Relaxed structures: I-42m Ag2ZnSnS4(110) on I4/mcm SrS2(100)

2 cells of Ag2ZnSnS4(110) on 2 of SrS2(100), with [1-10] along [001]; the film is strained by +0.4% and −0.9% in the plane and +0.0% along its normal. The learned potential PET-MAD placed the film on the substrate, for up to three pairs of terminations. DFT then relaxed up to 6 Å on each side of the interface, with the rest of the substrate held and the rest of the film rigid, and the same atoms of each slab alone.

The interface (24 Ag, 96 S, 12 Sn, 24 Sr and 12 Zn atoms), relaxed in r2SCAN+rVV10:
168
Lattice="0 7.6353 0 -12.2057 0 0 0 0 56" pbc="T T F"
S -11.313 0 7.092
S -5.211 0 7.092
S -6.989 3.818 7.092
S -0.886 3.818 7.092
Sr -9.152 1.91 7.988
Sr -3.05 1.91 7.988
Sr -9.149 5.727 7.987
Sr -3.046 5.727 7.987
S -6.763 0 8.522
S -0.66 0 8.522
S -11.539 3.82 8.527
S -5.436 3.82 8.527
S -9.854 0.002 10.208
S -3.752 0.002 10.208
S -8.451 3.818 10.209
S -2.348 3.818 10.209
Sr -12.202 1.909 10.905
Sr -6.099 1.909 10.905
Sr -6.103 5.726 10.907
Sr 0 5.726 10.907
S -8.374 0.003 11.712
S -2.271 0.003 11.712
S -9.931 3.819 11.712
S -3.828 3.819 11.712
S -11.462 0 13.242
S -5.359 0 13.242
S -6.846 3.818 13.242
S -0.743 3.818 13.242
Sr -9.154 1.909 13.986
Sr -3.051 1.909 13.986
Sr -9.154 5.727 13.986
Sr -3.051 5.727 13.986
S -6.846 0 14.729
S -0.743 0 14.729
S -11.462 3.818 14.729
S -5.359 3.818 14.729
S -9.898 0 16.294
S -3.795 0 16.294
S -8.411 3.818 16.294
S -2.308 3.818 16.294
Sr -6.103 1.909 17.037
Sr 0 1.909 17.037
Sr -6.103 5.727 17.037
Sr 0 5.727 17.037
S -8.411 0 17.781
S -2.308 0 17.781
S -9.898 3.818 17.781
S -3.795 3.818 17.781
S -11.475 0.003 19.3
S -6.844 3.816 19.32
S -0.746 3.815 19.329
S -5.358 7.631 19.353
Sr -9.145 1.913 20.107
Sr -3.062 1.904 20.067
Sr -9.146 5.719 20.091
Sr -3.057 5.724 20.075
S -0.764 0.003 20.795
S -5.377 3.825 20.84
S -11.487 3.802 20.852
S -6.808 7.633 20.891
S -10.087 7.634 22.286
S -8.274 3.82 22.439
S -2.372 3.809 22.365
S -3.676 7.615 22.457
Sr -6.03 1.843 23.139
Sr -0.075 1.962 23.112
Sr -12.204 5.68 23.083
Sr -6.067 5.788 23.166
S -8.541 7.583 23.71
S -9.899 3.819 23.799
S -3.847 3.823 23.884
S -2.218 7.623 23.996
Ag -9.187 1.786 25.146
Ag -2.596 5.507 25.312
S -6.306 0.051 25.585
S -0.52 3.898 25.592
S -9.722 6.07 27.119
S -3.531 2.214 27.209
Sn -11.205 4.151 27.387
Sn -4.957 0.262 27.471
S -9.655 2.228 27.492
S -3.478 5.953 27.596
Zn -10.713 0.261 27.965
Zn -4.594 4.015 28.017
Ag -2.074 2.384 29.229
Ag -8.228 6.198 29.157
S -0.267 0.417 29.405
Ag -7.972 2.182 29.427
S -6.392 4.198 29.41
S -6.339 0.277 29.496
S -0.228 4.118 29.498
Ag -1.81 6.057 29.497
Sn -11.045 0.375 31.36
Zn -4.944 0.374 31.36
S -3.532 2.232 31.356
S -9.638 2.336 31.355
Zn -11.046 4.192 31.36
Sn -4.942 4.192 31.36
S -9.634 6.05 31.356
S -3.535 6.154 31.355
S -6.337 0.366 33.24
S -0.234 4.184 33.24
S -0.233 0.366 33.336
Ag -7.999 2.274 33.282
Ag -1.896 2.273 33.285
S -6.336 4.183 33.336
Ag -7.999 6.09 33.285
Ag -1.896 6.092 33.282
Zn -11.046 0.374 35.216
Sn -4.942 0.375 35.216
S -9.634 2.232 35.212
S -3.535 2.336 35.211
Sn -11.045 4.192 35.216
Zn -4.944 4.192 35.216
S -3.532 6.05 35.212
S -9.638 6.154 35.211
S -0.234 0.366 37.096
Ag -7.999 2.273 37.141
Ag -1.896 2.274 37.137
S -6.337 4.184 37.096
Ag -7.999 6.092 37.137
Ag -1.896 6.09 37.141
S -6.336 0.366 37.191
S -0.233 4.183 37.191
Sn -11.045 0.375 39.071
Zn -4.944 0.374 39.072
S -3.532 2.232 39.067
S -9.638 2.336 39.066
Zn -11.046 4.192 39.072
Sn -4.942 4.192 39.071
S -9.634 6.05 39.067
S -3.535 6.154 39.066
S -6.337 0.366 40.951
S -0.233 0.366 41.047
Ag -7.999 2.274 40.993
Ag -1.896 2.273 40.997
S -6.336 4.183 41.047
S -0.234 4.184 40.951
Ag -7.999 6.09 40.997
Ag -1.896 6.092 40.993
Zn -11.046 0.374 42.927
Sn -4.942 0.375 42.927
S -9.634 2.232 42.923
S -3.535 2.336 42.922
Sn -11.045 4.192 42.927
Zn -4.944 4.192 42.927
S -3.532 6.05 42.923
S -9.638 6.154 42.922
S -0.202 0.328 44.819
S -6.427 0.401 44.846
S -6.304 4.146 44.819
S -0.324 4.218 44.846
Ag -1.889 2.183 44.871
Ag -7.992 6.001 44.871
Ag -8.162 2.407 45.045
Ag -2.059 6.225 45.045
Zn -4.696 0.266 46.297
Zn -10.799 4.084 46.297
S -3.64 2.238 46.736
S -9.743 6.056 46.736
Sn -11.168 0.432 46.938
Sn -5.065 4.25 46.938
S -9.648 2.326 47.073
S -3.545 6.144 47.073
Ag -1.902 1.371 48.056
Ag -8.005 5.188 48.056
S -0.144 0.133 48.925
S -6.247 3.95 48.925

The strained slab of I-42m Ag2ZnSnS4(110) alone (24 Ag, 48 S, 12 Sn and 12 Zn atoms), relaxed in r2SCAN+rVV10:
96
Lattice="0 7.6353 0 -12.2057 0 0 0 0 38.4" pbc="T T F"
S -6.272 0.113 7.423
S -0.17 3.931 7.422
Ag -8.023 1.378 8.271
Ag -1.92 5.196 8.271
S -3.576 2.331 9.259
S -9.679 6.148 9.259
Sn -5.095 0.428 9.408
Sn -11.197 4.246 9.408
S -9.761 2.24 9.587
S -3.658 6.057 9.587
Zn -10.825 0.276 10.034
Zn -4.723 4.093 10.034
Ag -2.091 2.422 11.287
Ag -8.193 6.24 11.287
Ag -8.019 2.175 11.447
Ag -1.916 5.993 11.447
S -6.327 0.325 11.529
S -0.347 0.397 11.495
S -0.224 4.143 11.529
S -6.45 4.215 11.495
Sn -11.065 0.372 13.417
Zn -4.964 0.372 13.418
S -3.552 2.229 13.413
S -9.659 2.333 13.412
Zn -11.067 4.189 13.418
Sn -4.963 4.19 13.417
S -9.655 6.047 13.413
S -3.556 6.151 13.412
S -6.358 0.363 15.297
Ag -8.02 2.271 15.339
Ag -1.917 2.27 15.342
S -0.255 4.181 15.297
Ag -8.02 6.088 15.342
Ag -1.917 6.089 15.339
S -0.254 0.363 15.393
S -6.357 4.181 15.393
Zn -11.067 0.372 17.273
Sn -4.963 0.372 17.273
S -9.655 2.229 17.269
S -3.556 2.333 17.268
Sn -11.065 4.19 17.273
Zn -4.964 4.189 17.273
S -3.552 6.047 17.269
S -9.659 6.151 17.268
S -6.357 0.363 19.249
S -0.255 0.363 19.152
Ag -8.02 2.27 19.198
Ag -1.917 2.271 19.194
S -6.358 4.181 19.152
S -0.254 4.181 19.249
Ag -8.02 6.089 19.194
Ag -1.917 6.088 19.198
Sn -11.065 0.372 21.128
Zn -4.964 0.372 21.129
S -3.552 2.229 21.124
S -9.659 2.333 21.124
Zn -11.067 4.189 21.129
Sn -4.963 4.19 21.128
S -9.655 6.047 21.124
S -3.556 6.151 21.124
S -6.358 0.363 23.008
Ag -8.02 2.271 23.05
S -0.255 4.181 23.008
Ag -1.917 6.089 23.05
S -0.254 0.363 23.104
Ag -1.917 2.27 23.054
S -6.357 4.181 23.104
Ag -8.02 6.088 23.054
Zn -11.067 0.372 24.984
Sn -4.963 0.372 24.984
S -9.655 2.229 24.98
S -3.556 2.333 24.979
Sn -11.065 4.19 24.984
Zn -4.964 4.189 24.984
S -3.552 6.047 24.98
S -9.659 6.151 24.979
S -0.222 0.325 26.876
S -6.447 0.398 26.903
Ag -1.91 2.18 26.928
S -6.325 4.143 26.876
S -0.344 4.215 26.903
Ag -8.013 5.998 26.928
Ag -8.183 2.404 27.102
Ag -2.08 6.222 27.102
Zn -4.716 0.263 28.354
Zn -10.819 4.081 28.354
S -3.661 2.235 28.793
S -9.764 6.053 28.793
Sn -11.188 0.429 28.995
Sn -5.086 4.247 28.995
S -9.668 2.323 29.13
S -3.565 6.141 29.13
Ag -1.923 1.368 30.113
Ag -8.026 5.186 30.113
S -0.164 0.13 30.982
S -6.267 3.947 30.982
